Relaxed surfaces of ZrSc8N9 (I4/mmm)

Miller indices refer to the conventional cell with roughly a = 9.6 Å, c = 4.5 Å. A slab's termination, or an adsorbate's site, needn't be the most stable one. Unless it was free, the lattice is the bulk crystal's, which may come from another functional.

A (110) slab with N3Sc2Zr beyond the crystal's formula (21 N, 18 Sc and 3 Zr atoms), relaxed in r2SCAN:
42
Lattice="4.5054 0 0 2.2527 6.7581 0 0 0 28.5163" pbc="T T F"
N 0 0 7.529
N 2.253 2.231 7.534
N 4.505 4.527 7.534
Zr 2.253 0 7.6
Sc 4.505 2.272 7.597
Sc 2.253 4.486 7.597
N 2.253 0 9.692
N 4.505 2.255 9.736
N 2.253 4.503 9.736
Sc 0 0 9.803
Sc 2.253 2.274 9.795
Sc 4.505 4.484 9.795
N 0 0 12.003
Sc 2.253 0 12.018
N 2.253 2.25 11.998
Sc 4.505 2.263 12.014
Sc 2.253 4.495 12.014
N 4.505 4.508 11.998
Zr 0 0 14.258
N 2.253 0 14.258
N 4.505 2.244 14.258
Sc 2.253 2.271 14.258
N 2.253 4.514 14.258
Sc 4.505 4.487 14.258
N 0 0 16.513
Sc 2.253 0 16.498
N 2.253 2.25 16.518
Sc 4.505 2.263 16.502
Sc 2.253 4.495 16.502
N 4.505 4.508 16.518
Sc 0 0 18.713
Sc 2.253 2.274 18.721
Sc 4.505 4.484 18.721
N 2.253 0 18.824
N 4.505 2.255 18.78
N 2.253 4.503 18.78
Zr 2.253 0 20.916
Sc 4.505 2.272 20.919
Sc 2.253 4.486 20.919
N 0 0 20.987
N 2.253 2.231 20.982
N 4.505 4.527 20.982

A (110) slab (18 N, 16 Sc and 2 Zr atoms), relaxed in r2SCAN:
36
Lattice="4.5054 0 0 2.2527 6.7581 0 0 0 26.3" pbc="T T F"
Sc 0 0 7.569
N 2.253 0 7.582
Sc 2.253 2.274 7.576
N 4.505 2.254 7.556
N 2.253 4.504 7.556
Sc 4.505 4.484 7.576
N 0 0 9.748
Zr 2.253 0 9.783
N 2.253 2.244 9.752
Sc 4.505 2.269 9.782
Sc 2.253 4.489 9.782
N 4.505 4.514 9.752
Sc 0 0 12.049
N 2.253 0 12.013
Sc 2.253 2.266 12.044
N 4.505 2.254 12.023
N 2.253 4.504 12.023
Sc 4.505 4.493 12.044
N 0 0 14.287
Sc 2.253 0 14.251
N 2.253 2.254 14.277
Sc 4.505 2.266 14.256
Sc 2.253 4.493 14.256
N 4.505 4.504 14.277
Zr 0 0 16.517
N 4.505 2.244 16.548
Sc 2.253 2.269 16.518
N 2.253 4.514 16.548
Sc 4.505 4.489 16.518
N 2.253 0 16.552
N 0 0 18.718
Sc 2.253 0 18.731
N 2.253 2.254 18.744
Sc 4.505 2.274 18.724
Sc 2.253 4.484 18.724
N 4.505 4.504 18.744

A (110) slab with N6Sc6 beyond the crystal's formula (15 N, 14 Sc and 1 Zr atoms), relaxed in r2SCAN:
30
Lattice="4.5054 0 0 2.2527 6.7581 0 0 0 24.0376" pbc="T T F"
N 0 0 7.567
Sc 2.253 0 7.576
N 2.253 2.249 7.563
Sc 4.505 2.252 7.578
Sc 2.253 4.506 7.578
N 4.505 4.509 7.563
Sc 0 0 9.743
Sc 2.253 2.268 9.75
Sc 4.505 4.49 9.75
N 2.253 0 9.776
N 4.505 2.254 9.755
N 2.253 4.504 9.755
N 0 0 12.019
Zr 2.253 0 12.019
N 2.253 2.24 12.019
Sc 4.505 2.27 12.019
Sc 2.253 4.488 12.019
N 4.505 4.518 12.019
Sc 0 0 14.295
N 2.253 0 14.262
Sc 2.253 2.268 14.288
N 4.505 2.254 14.283
N 2.253 4.504 14.283
Sc 4.505 4.49 14.288
N 0 0 16.471
Sc 2.253 0 16.462
N 2.253 2.249 16.475
Sc 4.505 2.252 16.46
Sc 2.253 4.506 16.46
N 4.505 4.509 16.475

A (110) slab with N6Sc12 beyond the crystal's formula (42 N, 44 Sc and 4 Zr atoms), relaxed in r2SCAN:
90
Lattice="7.1237 0 0 2.8494 8.5483 0 0 0 30.7957" pbc="T T F"
N 0 0 7.533
N 5.699 2.848 7.535
N 4.274 5.7 7.534
Sc 5.09 0.762 7.595
Sc 7.733 2.086 7.596
Sc 3.66 3.614 7.596
Sc 6.313 4.934 7.596
Sc 2.24 6.462 7.596
Sc 4.883 7.787 7.595
N 4.976 0.709 9.706
N 0.717 2.14 9.729
N 3.555 3.557 9.707
N 6.418 4.992 9.707
N 9.256 6.409 9.729
N 4.997 7.839 9.706
Sc 0 0 9.798
Sc 2.859 1.422 9.831
Sc 5.691 2.851 9.804
Sc 1.425 4.274 9.82
Sc 4.282 5.697 9.804
Sc 7.114 7.126 9.831
N 0 0 12.025
N 2.842 1.427 12.002
Zr 7.83 2.134 12.039
N 5.705 2.848 12.016
N 1.425 4.274 12.01
N 4.268 5.701 12.015
Zr 2.143 6.414 12.039
N 7.13 7.122 12.002
Sc 4.974 0.719 12.052
Sc 3.581 3.559 12.05
Sc 6.392 4.99 12.051
Sc 4.999 7.829 12.052
Sc 0 0 14.292
N 4.984 0.712 14.269
Sc 2.861 1.421 14.292
N 0.713 2.138 14.264
Sc 5.688 2.853 14.291
N 3.562 3.561 14.269
Sc 1.425 4.274 14.292
N 6.411 4.987 14.27
Sc 4.285 5.695 14.291
N 2.137 6.411 14.263
Sc 7.113 7.127 14.292
N 4.989 7.836 14.27
N 0 0.001 16.533
Sc 4.976 0.716 16.505
N 2.85 1.424 16.526
Sc 0.712 2.137 16.504
N 5.699 2.85 16.527
Sc 3.573 3.558 16.505
N 1.424 4.274 16.532
Sc 6.4 4.99 16.504
N 4.277 5.699 16.527
Sc 2.137 6.411 16.504
N 7.121 7.124 16.526
Sc 4.997 7.832 16.504
Sc 2.869 1.421 18.745
Sc 5.68 2.853 18.746
Sc 4.287 5.692 18.744
Sc 7.111 7.131 18.744
N 4.993 0.711 18.78
N 0.712 2.137 18.785
N 3.556 3.564 18.78
Zr 1.431 4.277 18.756
N 6.418 4.985 18.793
N 2.137 6.411 18.771
N 4.98 7.838 18.793
Zr 9.967 8.545 18.756
Sc 4.979 0.714 20.991
Sc 0.712 2.137 20.976
Sc 3.569 3.56 20.991
Sc 6.401 4.989 20.965
Sc 2.137 6.411 20.998
Sc 4.996 7.833 20.965
N 0.005 0.003 21.067
N 2.842 1.42 21.088
N 5.706 2.854 21.089
N 8.544 4.271 21.067
N 4.285 5.703 21.09
N 7.113 7.12 21.09
Sc 2.948 1.477 23.199
Sc 5.6 2.797 23.199
Sc 1.528 4.325 23.2
Sc 4.171 5.65 23.2
Sc 7.227 7.173 23.201
Sc 9.87 8.497 23.2
N 4.987 0.711 23.261
N 3.561 3.563 23.261
N 2.137 6.411 23.263

A (110) slab with N5Sc8Zr beyond the crystal's formula (32 N, 32 Sc and 4 Zr atoms), relaxed in r2SCAN:
68
Lattice="7.1237 0 0 2.8494 8.5483 0 0 0 26.3" pbc="T T F"
N 0.713 2.137 7.534
N 6.418 4.981 7.531
N 2.137 6.412 7.544
N 4.979 7.842 7.53
Sc 2.724 1.354 7.559
Sc 5.825 2.921 7.559
Sc 8.489 4.334 7.582
Sc 4.303 5.787 7.592
Sc 7.096 7.036 7.591
Sc 2.91 8.489 7.582
N 7.118 0.002 9.733
N 2.85 1.432 9.707
N 5.699 2.843 9.708
N 1.43 4.272 9.733
N 4.268 5.697 9.732
N 7.13 7.126 9.731
Zr 0.713 2.138 9.808
Sc 6.385 4.992 9.826
Zr 2.137 6.411 9.807
Sc 5.014 7.831 9.825
Sc 4.966 0.722 9.859
Sc 3.582 3.553 9.86
N 4.986 0.715 12.008
N 0.712 2.137 12.013
N 3.565 3.56 12.01
N 6.407 4.985 12.021
N 2.137 6.411 12.011
N 4.989 7.836 12.02
Sc 2.853 1.418 12.056
Sc 5.695 2.856 12.057
Sc 8.543 4.276 12.058
Sc 4.288 5.7 12.056
Sc 7.11 7.123 12.055
Sc 2.855 8.546 12.057
Sc 4.973 0.711 14.244
Sc 0.717 2.135 14.242
Sc 3.565 3.555 14.243
Sc 6.408 4.993 14.244
Sc 9.255 6.413 14.243
Sc 5 7.837 14.245
N 0 0 14.288
N 2.854 1.426 14.279
N 5.696 2.851 14.29
N 1.425 4.274 14.287
N 4.275 5.696 14.292
N 7.121 7.123 14.28
Sc 5.679 2.859 16.44
Sc 4.295 5.689 16.441
Zr 0 0 16.493
Sc 2.875 1.419 16.474
Zr 1.424 4.273 16.492
Sc 7.096 7.129 16.475
N 4.992 0.714 16.568
N 7.83 2.139 16.567
N 3.562 3.568 16.592
N 6.41 4.98 16.593
N 2.143 6.409 16.567
N 4.98 7.834 16.569
Sc 4.958 0.625 18.708
Sc 0.772 2.077 18.718
Sc 3.436 3.49 18.741
Sc 6.536 5.058 18.741
Sc 9.2 6.471 18.718
Sc 5.015 7.923 18.709
N 0 0 18.756
N 2.842 1.43 18.769
N 1.425 4.274 18.766
N 7.131 7.118 18.77
